Relaxed structures: P63/mmc Mo2GaC(0001) on I-42d ZnGeP2(101)

8 cells of Mo2GaC(0001) on 2 of ZnGeP2(101), with [1-100] along [010]; the film is strained by +3.0% and −1.7% in the plane and −0.8% along its normal. The learned potential PET-MAD placed the film on the substrate, for up to three pairs of terminations. DFT then relaxed up to 6 Å on each side of the interface, with the rest of the substrate held and the rest of the film rigid, and the same atoms of each slab alone.

The interface (16 C, 16 Ga, 20 Ge, 32 Mo, 40 P and 20 Zn atoms), relaxed in r2SCAN+rVV10:
144
Lattice="5.4322 0 0 0 11.9834 0 0 0 50.4" pbc="T T F"
P 1.011 7.605 7.154
Zn 2.644 6.194 7.602
Zn 2.305 9.184 8.312
P 1.198 11.241 8.485
P 4.215 4.929 8.556
Ge 0.012 6.86 9.124
Ge 2.424 0.824 9.604
P 1.332 2.78 9.56
P 4.071 8.677 9.761
Ge 2.743 4.485 10.345
Ge 5.394 10.492 10.333
P 4.113 0.335 11.028
P 1.361 6.287 10.96
Zn 0.044 2.201 11.525
Zn 2.695 8.111 11.585
P 4.055 3.945 12.191
P 1.313 9.929 12.172
Zn 0.005 5.746 12.778
Zn 2.692 11.718 12.825
P 1.358 1.569 13.412
P 4.074 7.561 13.412
Ge 2.716 3.365 13.997
Ge 0 9.356 13.997
P 1.381 5.17 14.602
P 4.097 11.162 14.602
Ge 0 0.984 15.208
Ge 2.716 6.976 15.208
P 4.074 2.78 15.793
P 1.358 8.772 15.793
Zn 0 4.596 16.418
Zn 2.716 10.588 16.418
P 1.335 0.41 17.023
P 4.051 6.402 17.023
Zn 2.716 2.216 17.629
Zn 0 8.207 17.629
P 1.358 4.032 18.254
P 4.074 10.024 18.254
Ge 2.716 5.827 18.839
Ge 0 11.819 18.839
P 4.097 1.641 19.444
P 1.381 7.633 19.444
Ge 0 3.447 20.05
Ge 2.716 9.439 20.05
P 4.074 5.242 20.635
P 1.358 11.234 20.635
Zn 2.716 1.067 21.26
Zn 0 7.058 21.26
P 1.335 2.873 21.865
P 4.051 8.864 21.865
Zn 2.716 4.678 22.471
Zn 0 10.67 22.471
P 4.074 0.503 23.096
P 1.358 6.494 23.096
Ge 0 2.298 23.681
Ge 2.716 8.29 23.681
P 4.097 4.104 24.287
P 1.381 10.095 24.287
Ge 0 5.909 24.892
Ge 2.716 11.901 24.892
P 1.358 1.713 25.477
P 4.074 7.705 25.477
Zn 2.705 3.551 26.111
Zn 0.059 9.453 26.114
P 4.087 11.255 26.64
P 1.3 5.344 26.776
Zn 5.161 1.261 27.077
Zn 2.837 7.029 27.499
P 4.189 3.17 28.096
P 1.3 8.847 28.06
Ge 4.914 5.481 28.285
Ge 2.646 10.706 28.364
P 1.352 0.603 28.561
Ge 2.349 2.6 29.443
Zn 0.014 2.958 30.254
Ge 0.605 8.751 30.316
Zn 0.392 11.78 30.404
P 0.477 5.479 30.541
P 3.218 7.12 30.473
P 3.285 10.307 30.627
P 3.513 1.06 30.713
Mo 5.026 7.177 32.121
Mo 2.37 8.694 32.184
Mo 2.296 5.718 32.278
Mo 5.057 10.214 32.333
Mo 2.401 2.686 32.366
Mo 2.401 11.683 32.402
Mo 5.059 1.244 32.525
Mo 5.112 4.237 32.497
C 0.541 8.66 33.439
C 3.249 4.235 33.472
C 0.566 5.761 33.546
C 3.232 7.215 33.467
C 3.241 1.232 33.643
C 0.624 2.736 33.587
C 3.266 10.16 33.556
C 0.589 11.699 33.577
Mo 4.161 2.766 34.73
Mo 1.486 4.233 34.731
Mo 4.17 5.76 34.669
Mo 1.483 7.236 34.681
Mo 4.211 8.684 34.664
Mo 1.467 10.137 34.71
Mo 4.195 11.657 34.717
Mo 1.483 1.21 34.767
Ga 5.12 1.219 36.792
Ga 2.404 2.716 36.792
Ga 5.12 4.215 36.792
Ga 2.404 5.712 36.792
Ga 5.12 7.21 36.792
Ga 2.404 8.708 36.792
Ga 5.12 10.206 36.792
Ga 2.404 11.704 36.792
Mo 1.479 1.22 38.872
Mo 4.195 2.718 38.872
Mo 1.479 4.216 38.872
Mo 4.195 5.714 38.872
Mo 1.479 7.212 38.872
Mo 4.195 8.71 38.872
Mo 1.479 10.208 38.872
Mo 4.195 11.706 38.872
C 3.276 1.22 40.043
C 0.56 2.718 40.043
C 3.276 4.216 40.043
C 0.56 5.714 40.043
C 3.276 7.212 40.043
C 0.56 8.71 40.043
C 3.276 10.208 40.043
C 0.56 11.706 40.043
Mo 5.069 1.221 41.196
Mo 2.353 2.719 41.196
Mo 5.069 4.217 41.196
Mo 2.353 5.715 41.196
Mo 5.069 7.213 41.196
Mo 2.353 8.711 41.196
Mo 5.069 10.209 41.196
Mo 2.353 11.707 41.196
Ga 1.437 1.224 43.275
Ga 4.153 2.721 43.275
Ga 1.437 4.219 43.275
Ga 4.153 5.717 43.275
Ga 1.437 7.215 43.275
Ga 4.153 8.713 43.275
Ga 1.437 10.211 43.275
Ga 4.153 11.709 43.275

The strained slab of P63/mmc Mo2GaC(0001) alone (16 C, 16 Ga and 32 Mo atoms), relaxed in r2SCAN+rVV10:
64
Lattice="5.4322 0 0 0 11.9834 0 0 0 24" pbc="T T F"
Mo 5.132 1.211 6.603
Mo 2.416 2.709 6.603
Mo 5.132 4.207 6.603
Mo 2.416 5.705 6.603
Mo 5.132 7.203 6.603
Mo 2.416 8.701 6.603
Mo 5.132 10.199 6.603
Mo 2.416 11.697 6.603
C 3.327 1.211 7.684
C 0.611 2.709 7.684
C 3.327 4.207 7.684
C 0.611 5.705 7.684
C 3.327 7.203 7.684
C 0.611 8.701 7.684
C 3.327 10.199 7.684
C 0.611 11.697 7.684
Mo 1.506 1.211 8.873
Mo 4.222 2.709 8.873
Mo 1.506 4.207 8.873
Mo 4.222 5.705 8.873
Mo 1.506 7.203 8.873
Mo 4.222 8.701 8.873
Mo 1.506 10.199 8.873
Mo 4.222 11.697 8.873
Ga 5.167 1.21 10.945
Ga 2.451 2.708 10.945
Ga 5.167 4.206 10.945
Ga 2.451 5.704 10.945
Ga 5.167 7.202 10.945
Ga 2.451 8.7 10.945
Ga 5.167 10.198 10.945
Ga 2.451 11.696 10.945
Mo 1.526 1.212 13.025
Mo 4.242 2.71 13.025
Mo 1.526 4.208 13.025
Mo 4.242 5.706 13.025
Mo 1.526 7.204 13.025
Mo 4.242 8.702 13.025
Mo 1.526 10.2 13.025
Mo 4.242 11.698 13.025
C 3.322 1.212 14.196
C 0.606 2.71 14.196
C 3.322 4.208 14.196
C 0.606 5.706 14.196
C 3.322 7.204 14.196
C 0.606 8.702 14.196
C 3.322 10.2 14.196
C 0.606 11.698 14.196
Mo 5.115 1.213 15.349
Mo 2.399 2.711 15.349
Mo 5.115 4.209 15.349
Mo 2.399 5.707 15.349
Mo 5.115 7.205 15.349
Mo 2.399 8.703 15.349
Mo 5.115 10.201 15.349
Mo 2.399 11.699 15.349
Ga 1.483 1.216 17.427
Ga 4.199 2.713 17.427
Ga 1.483 4.211 17.427
Ga 4.199 5.709 17.427
Ga 1.483 7.207 17.427
Ga 4.199 8.705 17.427
Ga 1.483 10.203 17.427
Ga 4.199 11.701 17.427

The interface (16 C, 16 Ga, 20 Ge, 32 Mo, 40 P and 20 Zn atoms), relaxed in r2SCAN+rVV10:
144
Lattice="5.4322 0 0 0 11.9834 0 0 0 50.4" pbc="T T F"
P 2.007 6.754 7.29
Zn 2.531 9.034 8.016
P 1.406 11.154 8.066
Zn 4.591 2.889 8.176
P 3.673 5.382 8.207
Ge 2.895 1.027 8.704
Ge 0.174 6.795 8.867
P 1.255 2.698 9.416
P 4.349 8.726 9.411
Ge 0.152 10.628 9.987
Ge 2.549 4.549 10.126
P 4.056 0.311 10.647
P 1.301 6.333 10.823
Zn 2.799 8.162 11.217
Zn 5.399 2.097 11.298
P 4.012 3.922 11.858
P 1.373 9.944 11.878
Zn 2.731 11.73 12.488
Zn 5.36 5.715 12.556
P 1.358 1.569 13.119
P 4.074 7.561 13.119
Ge 2.716 3.365 13.704
Ge 0 9.356 13.704
P 1.381 5.17 14.309
P 4.097 11.162 14.309
Ge 0 0.984 14.914
Ge 2.716 6.976 14.914
P 4.074 2.78 15.499
P 1.358 8.772 15.499
Zn 0 4.596 16.125
Zn 2.716 10.588 16.125
P 1.335 0.41 16.73
P 4.051 6.402 16.73
Zn 2.716 2.216 17.335
Zn 0 8.207 17.335
P 1.358 4.032 17.961
P 4.074 10.024 17.961
Ge 2.716 5.827 18.546
Ge 0 11.819 18.546
P 4.097 1.641 19.151
P 1.381 7.633 19.151
Ge 0 3.447 19.756
Ge 2.716 9.439 19.756
P 4.074 5.242 20.341
P 1.358 11.234 20.341
Zn 2.716 1.067 20.967
Zn 0 7.058 20.967
P 1.335 2.873 21.572
P 4.051 8.864 21.572
Zn 2.716 4.678 22.177
Zn 0 10.67 22.177
P 4.074 0.503 22.803
P 1.358 6.494 22.803
Ge 0 2.298 23.388
Ge 2.716 8.29 23.388
P 4.097 4.104 23.993
P 1.381 10.095 23.993
Ge 0 5.909 24.598
Ge 2.716 11.901 24.598
P 1.358 1.713 25.183
P 4.074 7.705 25.183
Zn 2.671 3.58 25.738
Zn 0.041 9.475 25.831
P 1.351 5.357 26.44
P 4.096 11.28 26.376
Zn 5.278 1.221 26.902
Zn 2.72 7.206 27.058
P 3.998 3.078 27.566
P 1.299 8.937 27.771
Ge 2.756 10.659 28.183
Ge 5.427 4.8 28.274
P 1.346 0.475 28.511
P 4.42 6.791 28.837
Ge 2.516 2.338 29.248
Ge 0.555 8.341 29.995
Zn 2.704 6.316 30.2
P 1.161 4.045 30.25
Zn 0.509 11.542 30.403
P 3.18 9.932 30.49
P 4.195 1.806 30.664
Mo 2.233 8.174 32.085
Mo 4.92 9.534 32.074
Mo 5.088 3.54 32.175
Mo 5 6.555 32.159
Mo 2.191 4.995 32.301
Mo 2.366 2.018 32.401
Mo 2.308 11.038 32.405
Mo 4.947 0.598 32.537
C 4.069 5.027 33.289
C 1.32 6.57 33.327
C 4.067 8.041 33.286
C 1.377 9.521 33.413
C 1.352 0.565 33.546
C 1.338 3.529 33.492
C 4.072 10.986 33.521
C 4.07 2.137 33.592
Mo 3.155 6.57 34.497
Mo 0.409 8.036 34.529
Mo 3.161 3.643 34.625
Mo 0.411 5.109 34.558
Mo 3.177 9.472 34.619
Mo 0.419 10.962 34.629
Mo 3.139 0.548 34.682
Mo 0.445 2.092 34.68
Ga 4.928 0.557 36.692
Ga 2.212 2.055 36.692
Ga 4.928 3.553 36.692
Ga 2.212 5.051 36.692
Ga 4.928 6.549 36.692
Ga 2.212 8.047 36.692
Ga 4.928 9.545 36.692
Ga 2.212 11.043 36.692
Mo 3.137 0.559 38.772
Mo 0.421 2.057 38.772
Mo 3.137 3.555 38.772
Mo 0.421 5.053 38.772
Mo 3.137 6.551 38.772
Mo 0.421 8.049 38.772
Mo 3.137 9.547 38.772
Mo 0.421 11.045 38.772
C 1.34 0.559 39.943
C 4.056 2.057 39.943
C 1.34 3.555 39.943
C 4.056 5.053 39.943
C 1.34 6.551 39.943
C 4.056 8.049 39.943
C 1.34 9.547 39.943
C 4.056 11.045 39.943
Mo 4.979 0.56 41.096
Mo 2.263 2.058 41.096
Mo 4.979 3.556 41.096
Mo 2.263 5.054 41.096
Mo 4.979 6.552 41.096
Mo 2.263 8.05 41.096
Mo 4.979 9.548 41.096
Mo 2.263 11.046 41.096
Ga 3.179 0.562 43.175
Ga 0.463 2.06 43.175
Ga 3.179 3.558 43.175
Ga 0.463 5.056 43.175
Ga 3.179 6.554 43.175
Ga 0.463 8.052 43.175
Ga 3.179 9.55 43.175
Ga 0.463 11.048 43.175
